Relaxed structures: Pa-3 ZnSe2(100) on Fm-3m SrSe(100)

1 cell of ZnSe2(100) on 2 of SrSe(100), with [001] along [001]; the film is strained by −0.5% and −0.5% in the plane and +0.7% along its normal. The learned potential PET-MAD placed the film on the substrate, for up to three pairs of terminations. DFT then relaxed up to 6 Å on each side of the interface, with the rest of the substrate held and the rest of the film rigid, and the same atoms of each slab alone.

The interface (44 Se, 12 Sr and 16 Zn atoms), relaxed in r2SCAN+rVV10:
72
Lattice="4.4203 4.4203 0 -4.4203 4.4203 0 0 0 56" pbc="T T F"
Se 0.001 0.004 6.903
Se 0.001 4.425 6.903
Sr -2.209 2.214 6.985
Sr 2.212 2.214 6.985
Sr 0.005 0.005 10.022
Se -2.21 2.214 10.048
Se 2.211 2.214 10.048
Sr 0.005 4.425 10.022
Se 0 0 13.158
Sr -2.21 2.21 13.158
Sr 2.21 2.21 13.158
Se 0 4.42 13.158
Sr 0 0 16.284
Se -2.21 2.21 16.284
Se 2.21 2.21 16.284
Sr 0 4.42 16.284
Se -0.003 4.409 19.394
Sr -2.216 6.62 19.434
Sr 2.206 6.619 19.434
Se -0.005 8.831 19.392
Sr -0.031 4.402 22.474
Sr -0.007 8.798 22.471
Se -2.213 6.606 22.596
Se 2.198 6.615 22.599
Se -0.255 0.687 25.514
Se 0.723 4.124 25.511
Zn 1.817 1.972 26.364
Zn 2.01 6.197 26.361
Se -1.278 4.099 26.801
Se -0.283 7.523 26.798
Se 0.91 1.857 28.728
Se 1.896 5.29 28.726
Zn -0.374 4.075 29.32
Zn -0.305 8.425 29.32
Se -2.533 2.817 30.065
Se -1.563 6.267 30.067
Se -0.331 0.594 31.842
Se 0.634 4.055 31.845
Zn -2.536 6.261 32.53
Zn 1.884 6.261 32.529
Se -1.29 4.045 33.22
Se -0.32 7.509 33.216
Se 0.924 1.834 35.004
Se 1.895 5.293 35.005
Zn -0.323 4.053 35.693
Zn -0.32 8.467 35.693
Se -2.535 2.8 36.379
Se -1.572 6.265 36.379
Se -0.331 0.594 38.166
Se 0.634 4.055 38.169
Zn -2.536 6.261 38.854
Zn 1.884 6.261 38.853
Se -1.29 4.045 39.544
Se -0.32 7.509 39.54
Se 0.924 1.834 41.328
Se 1.895 5.293 41.328
Zn -0.323 4.053 42.017
Zn -0.32 8.467 42.016
Se -2.535 2.8 42.702
Se -1.572 6.265 42.703
Se -0.32 0.601 44.467
Se 0.648 4.049 44.467
Zn 1.817 1.87 45.261
Zn 1.92 6.186 45.257
Se -1.312 4.056 45.777
Se -0.313 7.479 45.774
Se 0.956 1.895 47.768
Se 1.946 5.328 47.767
Zn -0.441 4.234 48.093
Zn -0.135 8.344 48.096
Se -2.44 2.9 49.066
Se -1.472 6.348 49.068

The strained slab of Pa-3 ZnSe2(100) alone (32 Se and 16 Zn atoms), relaxed in r2SCAN+rVV10:
48
Lattice="4.4203 4.4203 0 -4.4203 4.4203 0 0 0 38.4" pbc="T T F"
Se -0.215 0.661 7.369
Se 0.714 4.152 7.368
Zn 1.735 2.053 8.372
Zn 2.105 6.103 8.371
Se -1.265 4.086 8.698
Se -0.282 7.524 8.698
Se 0.889 1.848 10.689
Se 1.9 5.259 10.688
Zn -0.404 4.075 11.201
Zn -0.295 8.384 11.202
Se -2.537 2.809 11.994
Se -1.562 6.25 11.996
Se -0.334 0.582 13.769
Se 0.63 4.043 13.772
Zn -2.539 6.249 14.457
Zn 1.88 6.249 14.456
Se -1.293 4.033 15.147
Se -0.324 7.498 15.143
Se 0.92 1.822 16.931
Se 1.891 5.281 16.931
Zn -0.326 4.041 17.62
Zn -0.324 8.456 17.62
Se -2.539 2.788 18.306
Se -1.576 6.254 18.306
Se -0.334 0.582 20.093
Se 0.63 4.043 20.096
Zn -2.539 6.249 20.781
Zn 1.88 6.249 20.78
Se -1.293 4.033 21.471
Se -0.324 7.498 21.467
Se 0.92 1.822 23.255
Se 1.891 5.281 23.255
Zn -0.326 4.041 23.944
Zn -0.324 8.456 23.943
Se -2.539 2.788 24.629
Se -1.576 6.254 24.63
Se -0.324 0.59 26.394
Se 0.644 4.037 26.394
Zn 1.814 1.859 27.189
Zn 1.916 6.175 27.184
Se -1.316 4.044 27.704
Se -0.316 7.468 27.701
Se 0.953 1.884 29.695
Se 1.943 5.316 29.694
Zn -0.445 4.222 30.02
Zn -0.139 8.332 30.023
Se -2.444 2.889 30.993
Se -1.475 6.337 30.995
